Relaxed structures from a DFT study of K on C's site in SiC (P63mc)

They can include metastable forms and reference structures, such as a clean host or a free molecule. Learned potentials proposed many of the starting structures, and made any amorphous part.

A periodic cell (C47KSi48, charge -3), relaxed in r2SCAN:
96
Lattice="0 0 10.0772 9.2335 5.3309 0 0 10.6619 0" pbc="T T T"
Si 0.001 1.776 1.661
C 1.601 2.699 1.882
C 0.001 5.321 1.862
C 3.086 5.337 1.885
C 6.164 5.333 1.863
C 1.543 7.986 1.886
C 4.61 7.997 1.885
C 7.638 8.03 1.88
C 0.002 10.593 1.88
C 3.071 10.664 1.862
C 6.151 10.667 1.885
C 4.627 13.327 1.885
C 7.694 13.317 1.885
Si 1.545 4.446 2.511
Si 4.628 4.447 2.51
Si 0 7.093 2.51
Si 3.079 7.106 2.547
Si 6.147 7.109 2.51
Si 1.541 9.764 2.511
Si 4.606 9.777 2.51
Si 7.689 9.779 2.511
Si 3.085 12.439 2.511
Si 6.157 12.437 2.547
Si 7.693 15.094 2.51
K 0.013 1.778 4.401
C 7.647 4.433 4.375
C 1.521 4.485 4.374
C 4.658 4.465 4.377
C 0 7.059 4.379
C 3.08 7.107 4.433
C 6.125 7.068 4.376
C 1.589 9.767 4.373
C 4.577 9.795 4.379
C 7.716 9.819 4.374
C 3.106 12.398 4.374
C 6.158 12.437 4.433
Si 0.002 5.322 5.023
Si 6.163 5.333 5.023
Si 3.072 10.664 5.023
Si 4.615 2.707 5.071
Si 3.115 5.306 5.071
Si 1.502 7.98 5.072
Si 4.622 8.036 5.069
Si 6.125 10.635 5.071
Si 7.733 13.308 5.068
Si 2.243 3.07 5.321
Si 6.999 8.399 5.321
Si 0.003 9.853 5.321
C 0.002 5.336 6.914
C 6.153 5.327 6.913
C 3.085 10.657 6.914
C 0.001 0.024 6.977
C 1.522 2.653 6.976
C 3.092 5.373 6.965
C 1.573 7.962 6.965
C 4.576 7.985 6.961
C 7.718 7.982 6.979
C 6.145 10.705 6.964
C 4.663 13.314 6.965
C 7.667 13.295 6.961
Si 0.004 3.56 7.542
Si 3.115 3.572 7.5
Si 7.691 6.214 7.543
Si 0.002 8.844 7.498
Si 6.123 8.904 7.498
Si 1.549 11.546 7.543
Si 1.558 6.215 7.579
Si 4.614 6.235 7.576
Si 3.073 8.871 7.577
Si 7.682 11.549 7.577
Si 4.625 11.564 7.579
Si 6.17 14.201 7.577
C 0.003 3.598 9.406
C 3.087 3.557 9.432
C 7.657 6.195 9.405
C 0.002 8.874 9.431
C 6.149 8.889 9.43
C 1.58 11.528 9.408
C 1.542 6.216 9.467
C 4.621 6.221 9.465
C 3.078 8.883 9.466
C 7.695 11.547 9.465
C 4.617 11.55 9.467
C 6.162 14.214 9.465
Si 0.001 0.035 10.041
Si 1.511 2.648 10.043
Si 7.727 7.977 10.041
Si 4.609 2.669 10.075
Si 0.001 5.332 10.065
Si 3.079 5.319 10.075
Si 6.155 5.328 10.065
Si 1.529 7.999 10.075
Si 4.628 8.003 10.074
Si 6.155 10.649 10.075
Si 3.081 10.659 10.065
Si 7.707 13.33 10.075

A periodic cell (C47KSi48, charge -1, atomic moments summing to 0.9 μB), relaxed in r2SCAN:
96
Lattice="0 0 10.0772 9.2335 5.3309 0 0 10.6619 0" pbc="T T T"
Si 4.613 2.665 -0.001
Si 1.535 7.999 0
Si 4.624 7.999 -0.001
Si 6.157 10.653 0
Si 7.702 13.329 -0.001
Si 0 1.775 1.658
C 1.598 2.697 1.889
C 0.002 5.322 1.873
C 3.086 5.337 1.886
C 6.163 5.333 1.873
C 1.543 7.987 1.886
C 4.61 7.998 1.886
C 7.639 8.028 1.886
C 0.002 10.595 1.887
C 3.073 10.665 1.873
C 6.152 10.667 1.886
C 4.628 13.327 1.886
C 7.695 13.317 1.886
Si 1.549 4.446 2.506
Si 4.625 4.445 2.507
Si 0.001 7.097 2.508
Si 3.079 7.107 2.525
Si 6.147 7.11 2.506
Si 1.54 9.762 2.506
Si 4.611 9.776 2.508
Si 7.687 9.777 2.506
Si 3.087 12.443 2.506
Si 6.157 12.437 2.525
Si 7.694 15.092 2.505
K 0.008 1.776 4.362
C 7.652 4.427 4.388
C 1.533 4.486 4.389
C 4.642 4.455 4.39
C 0.002 7.077 4.39
C 3.08 7.112 4.418
C 6.122 7.075 4.388
C 1.584 9.761 4.387
C 4.593 9.788 4.391
C 7.708 9.816 4.387
C 3.114 12.409 4.389
C 6.162 12.435 4.418
Si 0.002 5.331 5.035
Si 6.156 5.329 5.035
Si 3.08 10.66 5.035
Si 4.647 2.689 5.054
Si 3.117 5.342 5.054
Si 1.53 7.965 5.057
Si 4.598 8.023 5.057
Si 6.126 10.666 5.057
Si 7.71 13.293 5.057
Si 2.198 3.044 5.308
Si 7.042 8.373 5.306
Si 0.002 9.903 5.307
C 0.001 5.338 6.913
C 6.149 5.325 6.913
C 3.086 5.356 6.945
C 1.56 7.975 6.946
C 4.592 7.99 6.946
C 3.086 10.656 6.913
C 6.149 10.688 6.946
C 4.644 13.318 6.945
C 7.678 13.306 6.946
C 1.531 2.659 6.97
C 9.232 5.341 6.972
C 7.705 7.987 6.972
Si 0.003 3.569 7.546
Si 7.681 6.209 7.548
Si 1.556 11.541 7.545
Si 3.115 3.573 7.56
Si 1.551 6.216 7.574
Si 4.615 6.23 7.572
Si 0.002 8.843 7.556
Si 3.075 8.875 7.574
Si 6.122 8.904 7.555
Si 7.687 11.549 7.573
Si 4.622 11.558 7.574
Si 6.167 14.205 7.572
C 0.002 3.597 9.405
C 3.084 3.555 9.449
C 7.656 6.195 9.405
C 0.003 8.877 9.445
C 6.152 8.888 9.445
C 1.579 11.527 9.406
C 1.542 6.219 9.461
C 4.617 6.221 9.459
C 3.08 8.881 9.461
C 4.62 11.549 9.461
C 7.694 11.55 9.461
C 6.159 14.211 9.46
Si 0 0.04 10.047
Si 1.504 2.643 10.048
Si 7.732 7.973 10.047
Si 0.002 5.333 10.064
Si 3.078 5.324 10.076
Si 6.152 5.327 10.063
Si 3.083 10.658 10.065

A periodic cell (C47KSi48, charge +1), relaxed in r2SCAN:
96
Lattice="0 0 10.0772 9.2335 5.3309 0 0 10.6619 0" pbc="T T T"
Si 0.017 0.011 0.002
Si 6.16 5.334 0.004
Si 1.551 7.989 0.004
Si 4.616 8.005 0.006
Si 7.713 8.005 0.002
Si 6.156 10.675 0.004
Si 7.701 13.323 0.006
C 1.664 2.737 1.769
C 3.119 5.358 1.85
C 0.041 0.041 1.918
C 0.016 5.336 1.863
C 6.183 5.347 1.896
C 1.561 8 1.884
C 4.642 8.012 1.888
C 7.751 8.011 1.918
C 3.09 10.673 1.863
C 6.17 10.679 1.885
C 4.661 13.349 1.85
C 7.721 13.342 1.888
Si 0.189 1.886 2.416
Si 1.583 4.489 2.456
Si 4.639 4.455 2.497
Si 0.019 7.106 2.5
Si 3.103 7.119 2.504
Si 6.182 7.125 2.521
Si 1.562 9.777 2.509
Si 4.625 9.791 2.501
Si 7.709 9.791 2.509
Si 3.14 12.454 2.457
Si 6.178 12.455 2.503
Si 7.723 15.118 2.52
C 1.569 4.505 4.349
C 4.616 4.442 4.392
C 0 7.073 4.392
C 3.077 7.094 4.396
C 6.085 7.102 4.42
C 1.595 9.725 4.395
C 4.587 9.791 4.393
C 7.681 9.844 4.395
C 3.147 12.434 4.35
C 6.144 12.444 4.396
C 7.656 15.047 4.421
Si 1.678 2.746 4.853
K 8.61 6.751 4.946
Si 0.01 5.317 5.028
Si 3.101 5.345 5.017
Si 1.557 7.923 5.042
Si 3.072 10.677 5.029
Si 6.102 10.715 5.042
Si 4.64 13.339 5.017
Si 6.12 5.311 5.052
Si 4.545 8.021 5.052
Si 7.681 13.253 5.051
Si 6.965 8.45 5.321
Si 0.031 9.807 5.321
C 1.488 2.636 6.791
C 4.607 2.663 6.893
C 3.071 5.323 6.893
C 6.14 5.322 6.928
C 1.546 7.963 6.938
C 4.573 7.99 6.944
C 3.065 10.659 6.91
C 6.129 10.685 6.938
C 9.225 10.653 6.91
C 7.668 13.294 6.944
C 7.625 8.006 6.991
C 9.206 15.929 6.99
Si 3.065 3.546 7.482
Si 9.215 8.88 7.517
Si 1.525 11.536 7.517
Si 1.542 6.193 7.553
Si 4.599 6.217 7.556
Si 7.657 6.198 7.602
Si 3.058 8.879 7.566
Si 6.088 8.911 7.611
Si 7.68 11.536 7.566
Si 4.596 11.565 7.553
Si 9.222 14.145 7.61
Si 6.145 14.201 7.557
C 1.543 0.902 9.415
C 0.014 3.551 9.415
C 3.099 3.566 9.374
C 1.546 6.216 9.44
C 4.63 6.23 9.445
C 4.618 11.558 9.441
C 6.172 14.222 9.445
C 7.7 6.223 9.474
C 0.01 8.873 9.485
C 3.078 8.893 9.453
C 6.151 8.899 9.486
C 7.701 11.546 9.453
Si 1.578 2.688 9.996
Si 4.628 2.676 10.041
Si 3.092 5.335 10.04
Si 0.009 5.327 10.054
Si 3.079 10.671 10.054

A periodic cell (C47KSi48, charge +1, atomic moments summing to 0.9 μB), relaxed in r2SCAN:
96
Lattice="0 0 10.0772 9.2335 5.3309 0 0 10.6619 0" pbc="T T T"
Si 3.084 5.334 0.003
Si 1.54 7.989 0.001
Si 4.613 7.998 0.001
Si 6.152 10.664 0.001
Si 4.624 13.328 0.002
Si 7.697 13.32 0.001
Si 0.001 1.775 1.727
C 1.584 2.688 1.87
C 0.002 5.323 1.878
C 3.085 5.334 1.888
C 6.16 5.333 1.876
C 1.541 7.989 1.886
C 4.613 7.998 1.886
C 7.653 8.019 1.869
C 0.001 10.612 1.869
C 3.073 10.664 1.878
C 6.153 10.664 1.886
C 4.626 13.328 1.888
C 7.696 13.32 1.886
Si 4.624 4.445 2.51
Si 1.545 4.451 2.502
Si 0.001 7.099 2.508
Si 3.079 7.107 2.518
Si 6.143 7.104 2.5
Si 1.546 9.761 2.502
Si 4.61 9.776 2.507
Si 7.69 9.783 2.5
Si 3.092 12.436 2.502
Si 6.158 12.437 2.518
Si 7.686 15.094 2.5
K 0.013 1.775 4.391
C 7.66 4.431 4.388
C 1.535 4.476 4.389
C 4.64 4.456 4.397
C 0.002 7.079 4.395
C 3.081 7.111 4.409
C 6.128 7.086 4.392
C 1.575 9.754 4.389
C 4.596 9.787 4.397
C 7.699 9.809 4.391
C 3.114 12.414 4.389
C 6.163 12.434 4.41
Si 0.002 5.328 5.043
Si 6.159 5.33 5.043
Si 3.122 5.354 5.049
Si 1.54 7.956 5.05
Si 3.077 10.661 5.042
Si 6.121 10.685 5.049
Si 4.659 13.348 5.05
Si 4.578 8.02 5.051
Si 7.703 13.283 5.052
Si 2.179 3.031 5.301
Si 7.067 8.358 5.297
Si 9.231 15.255 5.302
C 0.003 5.335 6.919
C 6.151 5.325 6.919
C 3.088 5.351 6.938
C 1.557 7.977 6.937
C 4.595 7.993 6.938
C 3.082 10.659 6.919
C 6.147 10.681 6.936
C 4.639 13.32 6.938
C 7.682 13.306 6.939
C 1.536 2.663 6.972
C 9.232 5.335 6.973
C 7.698 7.992 6.969
Si 7.679 6.207 7.549
Si 0.004 3.572 7.551
Si 3.124 3.579 7.571
Si 1.551 6.214 7.572
Si 4.618 6.228 7.57
Si 0.001 8.834 7.564
Si 3.071 8.88 7.571
Si 6.113 8.908 7.568
Si 1.556 11.542 7.551
Si 7.688 11.544 7.57
Si 4.618 11.559 7.572
Si 6.167 14.206 7.57
C 0.003 3.574 9.427
C 7.677 6.207 9.424
C 0.003 8.859 9.446
C 6.138 8.896 9.445
C 1.559 11.54 9.428
C 3.101 3.565 9.452
C 1.545 6.215 9.459
C 4.621 6.224 9.457
C 3.076 8.883 9.459
C 7.693 11.545 9.458
C 4.617 11.553 9.46
C 6.163 14.213 9.458
Si 1.554 2.672 10.023
Si 7.685 8.001 10.02
Si 0.001 10.646 10.019
Si 0.002 5.336 10.068
Si 6.152 5.327 10.067
Si 3.084 10.658 10.069

A periodic cell (C47KSi48, charge +3), relaxed in r2SCAN:
96
Lattice="0 0 10.0772 9.2335 5.3309 0 0 10.6619 0" pbc="T T T"
Si 3.087 5.343 0
Si 1.548 7.981 0.001
Si 4.604 7.997 0.001
Si 6.149 10.673 0
Si 4.634 13.326 0
Si 7.691 13.313 0.001
Si 0.003 1.776 1.868
C 1.559 2.675 1.86
C 4.622 2.667 1.885
C 0.003 5.326 1.879
C 3.084 5.331 1.885
C 6.161 5.331 1.879
C 1.541 7.993 1.885
C 4.617 7.997 1.885
C 7.681 8.004 1.862
C 0.002 10.642 1.862
C 3.077 10.664 1.879
C 6.156 10.662 1.884
C 7.698 13.323 1.885
Si 4.622 4.443 2.508
Si 1.543 4.463 2.496
Si 0.002 7.103 2.508
Si 3.079 7.107 2.511
Si 6.138 7.096 2.498
Si 1.559 9.76 2.497
Si 4.615 9.774 2.508
Si 7.695 9.793 2.497
Si 3.099 12.429 2.496
Si 6.157 12.437 2.511
Si 7.678 15.092 2.498
C 7.671 4.428 4.395
C 1.545 4.472 4.394
C 4.641 4.455 4.401
C 0.003 7.081 4.401
C 3.08 7.108 4.404
C 6.133 7.09 4.394
C 1.571 9.756 4.391
C 4.597 9.787 4.401
C 7.698 9.806 4.391
C 3.109 12.426 4.393
C 6.158 12.437 4.403
K 9.211 7.094 4.493
Si 3.129 5.366 5.045
Si 1.55 7.94 5.047
Si 4.569 8.02 5.05
Si 6.115 10.697 5.048
Si 7.693 13.27 5.05
Si 4.674 13.35 5.045
Si 0.001 5.33 5.052
Si 6.159 5.33 5.053
Si 3.08 10.66 5.052
Si 2.152 3.017 5.284
Si 7.066 8.363 5.29
Si 0.006 9.932 5.29
C 0.001 5.33 6.924
C 3.087 5.346 6.928
C 6.155 5.328 6.925
C 1.552 7.977 6.93
C 4.597 7.994 6.933
C 3.079 10.66 6.924
C 6.147 10.68 6.93
C 4.636 13.324 6.928
C 7.685 13.309 6.933
C 1.542 2.666 6.956
C 7.692 7.994 6.958
C 9.232 15.989 6.958
Si 0.002 3.57 7.546
Si 7.679 6.208 7.548
Si 1.556 11.541 7.545
Si 3.131 3.582 7.576
Si 1.548 6.21 7.569
Si 4.62 6.23 7.567
Si 0.001 8.824 7.574
Si 3.072 8.879 7.569
Si 6.106 8.913 7.574
Si 7.689 11.544 7.568
Si 4.615 11.559 7.569
Si 6.169 14.21 7.567
C 0.003 3.553 9.434
C 7.694 6.216 9.434
C 1.542 11.55 9.433
C 3.11 3.57 9.451
C 1.543 6.21 9.454
C 4.623 6.225 9.454
C 0.004 8.85 9.451
C 3.073 8.886 9.455
C 6.13 8.902 9.451
C 7.695 11.542 9.455
C 4.613 11.555 9.455
C 6.166 14.215 9.454
Si 1.575 2.684 9.989
Si 7.661 8.014 9.989
Si 0.001 10.621 9.989
Si 0.002 5.335 10.068
Si 6.152 5.327 10.068
Si 3.085 10.658 10.068

A periodic cell (C47KSi48, charge +3, atomic moments summing to 0.8 μB), relaxed in r2SCAN:
96
Lattice="0 0 10.0772 9.2335 5.3309 0 0 10.6619 0" pbc="T T T"
Si 3.084 5.338 0.004
Si 1.545 7.988 0.004
Si 4.61 7.996 0.004
Si 6.153 10.668 0.003
Si 4.628 13.325 0.004
Si 7.693 13.318 0.004
Si 0.002 1.776 1.699
C 1.582 2.688 1.869
C 0.003 5.322 1.891
C 3.087 5.333 1.889
C 6.164 5.333 1.891
C 1.54 7.989 1.889
C 4.613 7.999 1.889
C 7.657 8.018 1.869
C 0.002 10.615 1.869
C 3.074 10.665 1.891
C 6.152 10.663 1.888
C 4.625 13.33 1.889
C 7.697 13.319 1.889
Si 1.55 4.449 2.494
Si 4.623 4.444 2.507
Si 0.001 7.101 2.507
Si 3.079 7.107 2.5
Si 6.144 7.11 2.493
Si 1.543 9.759 2.493
Si 4.613 9.774 2.507
Si 7.686 9.781 2.494
Si 3.091 12.442 2.494
Si 6.157 12.437 2.5
Si 7.693 15.09 2.493
K 9.231 7.104 4.309
C 4.633 4.45 4.406
C 1.546 4.466 4.404
C 0.002 7.088 4.406
C 3.079 7.109 4.398
C 6.133 7.095 4.403
C 1.563 9.757 4.401
C 4.603 9.782 4.406
C 7.695 9.8 4.401
C 3.104 12.43 4.403
C 6.158 12.436 4.397
C 7.675 15.088 4.403
Si 3.128 5.373 5.046
Si 1.553 7.937 5.047
Si 4.561 8.016 5.048
Si 6.113 10.701 5.048
Si 4.679 13.346 5.046
Si 7.686 13.265 5.048
Si 0.002 5.334 5.059
Si 6.154 5.328 5.059
Si 3.083 10.658 5.059
Si 2.107 2.991 5.279
Si 7.122 8.328 5.279
Si 0.003 9.997 5.28
C 0.002 5.336 6.923
C 3.086 5.341 6.928
C 6.151 5.326 6.923
C 1.547 7.982 6.929
C 4.603 7.996 6.93
C 3.086 10.657 6.923
C 6.149 10.673 6.929
C 4.632 13.326 6.928
C 7.689 13.313 6.93
C 1.542 2.665 6.956
C 7.694 7.995 6.957
C 0 10.658 6.958
Si 0.002 3.583 7.556
Si 3.135 3.584 7.602
Si 1.546 6.212 7.575
Si 4.622 6.226 7.574
Si 7.669 6.202 7.557
Si 0.002 8.821 7.6
Si 3.073 8.883 7.575
Si 6.104 8.915 7.599
Si 1.568 11.533 7.556
Si 7.693 11.543 7.575
Si 4.615 11.556 7.575
Si 6.166 14.213 7.574
C 0.003 3.573 9.424
C 7.678 6.207 9.424
C 1.56 11.54 9.425
C 3.1 3.564 9.458
C 1.545 6.215 9.459
C 4.62 6.223 9.458
C 0.003 8.862 9.456
C 3.076 8.882 9.459
C 6.139 8.896 9.456
C 7.694 11.547 9.459
C 4.619 11.554 9.459
C 6.163 14.213 9.458
Si 1.552 2.671 10.02
Si 7.686 8.001 10.02
Si 0.002 10.648 10.02
Si 0.002 5.336 10.072
Si 6.152 5.327 10.071
Si 3.085 10.658 10.072

A periodic cell (C47KSi48, charge -2, atomic moments summing to 0.4 μB), relaxed in r2SCAN:
96
Lattice="0 0 10.0772 9.2335 5.3309 0 0 10.6619 0" pbc="T T T"
Si 4.62 7.996 0.005
Si 6.156 10.66 0.005
Si 0.003 1.773 1.676
C 1.6 2.695 1.884
C 3.083 5.333 1.882
C 6.163 5.338 1.868
C 1.541 7.986 1.88
C 4.606 7.997 1.891
C 7.639 8.028 1.899
C 0.004 10.592 1.885
C 9.23 10.65 1.868
C 3.075 10.662 1.869
C 6.149 10.67 1.891
C 4.627 13.329 1.883
C 7.697 13.322 1.88
Si 1.543 4.442 2.507
Si 4.626 4.449 2.506
Si 3.071 7.1 2.533
Si 6.143 7.112 2.509
Si 1.544 9.759 2.508
Si 4.609 9.776 2.511
Si 7.683 9.78 2.51
Si 3.089 12.439 2.508
Si 6.159 12.447 2.533
Si 9.232 12.426 2.505
Si 7.693 15.098 2.506
K 0.044 1.763 4.384
C 1.505 4.469 4.374
C 4.654 4.469 4.374
C 7.65 4.454 4.376
C 3.06 7.091 4.421
C 6.118 7.084 4.394
C 1.594 9.76 4.377
C 4.604 9.782 4.397
C 7.695 9.819 4.394
C 3.109 12.39 4.374
C 9.23 12.395 4.376
C 6.165 12.465 4.421
Si 0.003 5.331 5.029
Si 6.156 5.328 5.029
Si 4.565 8.008 5.049
Si 3.08 10.658 5.028
Si 6.125 10.705 5.048
Si 4.609 2.714 5.072
Si 3.108 5.291 5.071
Si 1.501 7.979 5.067
Si 7.74 13.323 5.07
Si 2.23 3.056 5.318
Si 7.059 8.362 5.296
Si 0.003 9.87 5.319
C 0.003 5.336 6.912
C 6.15 5.325 6.912
C 4.603 7.996 6.941
C 3.084 10.658 6.912
C 6.15 10.675 6.941
C 1.514 2.652 6.973
C 3.093 5.37 6.963
C 9.23 5.362 6.976
C 1.576 7.967 6.958
C 7.697 7.994 6.97
C 4.661 13.309 6.964
C 7.668 13.295 6.96
Si 0.006 3.569 7.548
Si 3.114 3.57 7.512
Si 7.681 6.209 7.549
Si 0.003 8.849 7.507
Si 1.56 6.218 7.577
Si 4.615 6.232 7.572
Si 3.077 8.874 7.571
Si 6.122 8.904 7.576
Si 1.55 11.546 7.55
Si 7.686 11.548 7.571
Si 4.625 11.557 7.572
Si 6.169 14.199 7.576
C 0.002 3.595 9.407
C 3.09 3.557 9.437
C 7.656 6.196 9.406
C 0.005 8.871 9.429
C 1.581 11.527 9.413
C 6.161 3.556 9.463
C 1.539 6.214 9.463
C 4.621 6.223 9.46
C 3.083 8.882 9.459
C 6.152 8.889 9.463
C 4.62 11.548 9.46
C 7.694 11.547 9.459
Si 0.001 0.033 10.042
Si 1.515 2.648 10.043
Si 4.611 2.669 10.072
Si -0.001 5.332 10.064
Si 3.078 5.319 10.072
Si 6.154 5.33 10.065
Si 1.532 7.997 10.07
Si 7.742 7.967 10.058
Si 3.084 10.657 10.065
Si 7.707 13.333 10.069

A periodic cell (C47KSi48, atomic moments summing to 0.5 μB), relaxed in r2SCAN:
96
Lattice="0 0 10.0772 9.2335 5.3309 0 0 10.6619 0" pbc="T T T"
Si 6.162 5.335 0.005
Si 1.548 7.992 0.001
Si 4.621 8.006 0.004
Si 6.156 10.671 0.002
Si 7.705 13.326 0.003
C 1.667 2.74 1.765
C 0.041 0.04 1.911
C 0.017 5.334 1.857
C 6.182 5.346 1.892
C 3.119 5.36 1.854
C 1.559 8.002 1.882
C 4.642 8.011 1.886
C 7.75 8.011 1.911
C 3.088 10.675 1.857
C 6.171 10.676 1.882
C 4.662 13.348 1.854
C 7.72 13.341 1.886
Si 0.188 1.886 2.405
Si 1.582 4.49 2.458
Si 4.64 4.456 2.499
Si 0.018 7.103 2.502
Si 3.1 7.126 2.515
Si 6.181 7.124 2.524
Si 1.561 9.781 2.514
Si 4.622 9.792 2.502
Si 7.712 9.789 2.514
Si 6.182 12.45 2.515
Si 3.14 12.453 2.458
Si 7.722 15.118 2.524
C 4.611 4.439 4.393
C 1.575 4.506 4.35
C 0.001 7.058 4.381
C 3.07 7.109 4.404
C 6.082 7.091 4.411
C 1.589 9.748 4.387
C 4.575 9.8 4.382
C 7.698 9.828 4.387
C 3.15 12.439 4.35
C 6.153 12.431 4.404
C 7.644 15.05 4.411
Si 1.686 2.75 4.858
K 8.612 6.749 4.938
Si 0.009 5.314 5.021
Si 6.119 5.31 5.045
Si 3.101 5.357 5.017
Si 3.068 10.678 5.021
Si 4.651 13.333 5.017
Si 1.53 7.943 5.054
Si 4.561 8.032 5.057
Si 6.105 10.682 5.055
Si 7.699 13.261 5.057
Si 6.934 8.461 5.337
Si 0.023 9.77 5.337
C 1.492 2.639 6.793
C 4.604 2.664 6.895
C 3.07 5.32 6.894
C 6.141 5.323 6.928
C 3.066 10.657 6.91
C 9.223 10.654 6.91
C 1.556 7.954 6.954
C 4.567 7.984 6.952
C 7.641 7.999 6.996
C 6.127 10.697 6.954
C 7.658 13.291 6.953
C 9.209 15.946 6.995
Si 3.065 3.546 7.48
Si 9.214 8.879 7.515
Si 1.524 11.537 7.515
Si 1.544 6.195 7.554
Si 4.597 6.217 7.555
Si 7.665 6.202 7.6
Si 3.06 8.871 7.57
Si 6.091 8.911 7.582
Si 7.674 11.541 7.569
Si 4.598 11.567 7.555
Si 9.224 14.147 7.581
Si 6.144 14.199 7.556
C 1.546 0.902 9.414
C 0.016 3.552 9.414
C 3.1 3.567 9.375
C 6.17 3.561 9.446
C 1.546 6.213 9.443
C 4.63 6.228 9.446
C 4.616 11.56 9.444
C 7.7 6.222 9.473
C 0.01 8.874 9.475
C 3.079 8.893 9.457
C 6.151 8.898 9.475
C 7.702 11.546 9.457
Si 1.577 2.687 9.994
Si 4.629 2.676 10.044
Si 3.093 5.337 10.044
Si 0.016 0.008 10.074
Si 0.008 5.327 10.055
Si 7.71 8.005 10.074
Si 3.079 10.671 10.055

A periodic cell (C47KSi48, atomic moments summing to 1.3 μB), relaxed in r2SCAN:
96
Lattice="0 0 10.0772 9.2335 5.3309 0 0 10.6619 0" pbc="T T T"
Si 3.085 5.332 0
Si 1.538 7.989 -0.001
Si 4.614 8.001 -0.001
Si 6.151 10.662 -0.001
Si 4.623 13.329 0
Si 7.699 13.32 -0.001
Si 0.001 1.776 1.739
C 1.585 2.69 1.869
C 0.002 5.322 1.872
C 3.086 5.335 1.886
C 6.163 5.332 1.871
C 1.542 7.989 1.885
C 4.612 7.998 1.885
C 7.652 8.02 1.868
C 0.001 10.61 1.867
C 3.072 10.665 1.871
C 6.152 10.665 1.885
C 4.626 13.328 1.886
C 7.696 13.319 1.885
Si 4.626 4.446 2.51
Si 1.545 4.454 2.505
Si 0.001 7.096 2.51
Si 3.079 7.108 2.528
Si 6.143 7.103 2.505
Si 1.548 9.762 2.505
Si 4.609 9.777 2.509
Si 7.691 9.785 2.505
Si 3.092 12.435 2.505
Si 6.158 12.437 2.528
Si 7.686 15.093 2.506
K 0 1.772 4.429
C 7.657 4.428 4.386
C 1.537 4.482 4.386
C 4.647 4.458 4.392
C 0.003 7.071 4.391
C 3.081 7.111 4.417
C 6.127 7.079 4.385
C 1.579 9.761 4.383
C 4.588 9.791 4.391
C 7.706 9.812 4.383
C 3.112 12.413 4.386
C 6.162 12.435 4.417
Si 0.001 5.324 5.037
Si 6.161 5.332 5.038
Si 3.074 10.663 5.037
Si 4.652 2.691 5.052
Si 3.121 5.346 5.053
Si 1.53 7.961 5.055
Si 4.595 8.026 5.056
Si 6.123 10.668 5.055
Si 7.711 13.289 5.056
Si 2.2 3.045 5.307
Si 7.032 8.38 5.31
Si 0.003 9.892 5.311
C 0.001 5.331 6.919
C 6.154 5.328 6.92
C 3.089 5.356 6.943
C 1.561 7.97 6.944
C 4.587 7.99 6.945
C 3.081 10.659 6.919
C 6.146 10.691 6.944
C 4.646 13.32 6.943
C 7.677 13.302 6.944
C -0.001 0.009 6.975
C 1.535 2.661 6.972
C 7.704 7.988 6.975
Si 0.004 3.562 7.547
Si 3.122 3.577 7.549
Si 0.001 8.835 7.542
Si 6.115 8.907 7.541
Si 1.55 11.545 7.547
Si 1.553 6.212 7.572
Si 4.617 6.232 7.569
Si 7.687 6.212 7.55
Si 3.071 8.875 7.57
Si 7.685 11.546 7.57
Si 4.62 11.562 7.572
Si 6.17 14.206 7.569
C 0.003 3.573 9.426
C 3.102 3.565 9.443
C 7.677 6.207 9.428
C 0.003 8.859 9.44
C 6.136 8.897 9.439
C 1.558 11.54 9.426
C 1.544 6.212 9.46
C 4.621 6.225 9.458
C 3.074 8.884 9.459
C 7.694 11.544 9.459
C 4.615 11.554 9.46
C 6.165 14.213 9.458
Si 1.553 2.672 10.021
Si 7.682 8.002 10.019
Si 0.001 10.645 10.019
Si 0.002 5.334 10.067
Si 6.152 5.327 10.067
Si 3.083 10.659 10.067

A periodic cell (C47KSi48, charge +2, atomic moments summing to 0.4 μB), relaxed in r2SCAN:
96
Lattice="0 0 10.0772 9.2335 5.3309 0 0 10.6619 0" pbc="T T T"
Si 3.084 5.337 0.001
Si 1.544 7.988 0.001
Si 4.611 7.998 0.001
Si 6.152 10.666 0.001
Si 4.627 13.327 0.001
Si 7.695 13.319 0.001
Si 0.003 1.776 1.726
C 1.585 2.69 1.871
C 0.003 5.323 1.883
C 3.087 5.334 1.887
C 6.164 5.333 1.883
C 1.542 7.989 1.887
C 4.613 7.999 1.887
C 7.655 8.02 1.87
C 0.003 10.612 1.871
C 3.074 10.665 1.884
C 6.153 10.664 1.886
C 4.626 13.33 1.887
C 7.697 13.319 1.887
Si 4.625 4.445 2.507
Si 1.55 4.452 2.498
Si 0.002 7.099 2.507
Si 3.08 7.107 2.508
Si 6.144 7.107 2.498
Si 1.546 9.76 2.498
Si 4.612 9.776 2.508
Si 7.689 9.783 2.498
Si 3.093 12.44 2.498
Si 6.158 12.437 2.508
Si 7.69 15.091 2.498
C 7.668 4.427 4.4
C 1.544 4.475 4.4
C 4.638 4.453 4.402
C 0.003 7.084 4.402
C 3.08 7.109 4.405
C 6.131 7.088 4.399
K 9.213 7.096 4.374
C 1.573 9.756 4.397
C 4.6 9.785 4.402
C 7.699 9.808 4.397
C 3.11 12.424 4.399
C 6.158 12.437 4.405
Si 3.126 5.364 5.047
Si 1.549 7.944 5.049
Si 6.118 10.694 5.05
Si 4.671 13.348 5.047
Si 0.001 5.332 5.053
Si 6.157 5.329 5.053
Si 4.572 8.018 5.052
Si 3.082 10.658 5.053
Si 7.694 13.274 5.051
Si 2.139 3.01 5.286
Si 7.081 8.354 5.29
Si 0.005 9.95 5.29
C 0.001 5.333 6.922
C 3.085 5.345 6.93
C 6.152 5.327 6.923
C 1.552 7.979 6.931
C 4.598 7.994 6.935
C 3.082 10.658 6.922
C 6.148 10.678 6.932
C 4.635 13.323 6.93
C 7.685 13.31 6.934
C 1.538 2.663 6.957
C 9.232 5.33 6.96
C 7.695 7.992 6.96
Si 0.002 3.573 7.553
Si 3.127 3.58 7.582
Si 1.547 6.212 7.572
Si 4.619 6.228 7.57
Si 7.676 6.206 7.555
Si 0.001 8.829 7.582
Si 3.073 8.879 7.571
Si 6.11 8.91 7.581
Si 1.558 11.539 7.553
Si 7.689 11.545 7.571
Si 4.616 11.557 7.572
Si 6.167 14.21 7.57
C 0.003 3.571 9.425
C 3.101 3.565 9.45
C 7.679 6.207 9.426
C 0.004 8.861 9.45
C 6.139 8.897 9.45
C 1.558 11.541 9.425
C 1.544 6.213 9.457
C 4.62 6.224 9.456
C 3.076 8.883 9.458
C 7.694 11.545 9.457
C 4.616 11.554 9.457
C 6.164 14.213 9.456
Si 1.552 2.671 10.021
Si 7.685 8.001 10.021
Si 0.001 10.648 10.021
Si 0.002 5.334 10.068
Si 6.153 5.327 10.068
Si 3.084 10.659 10.069
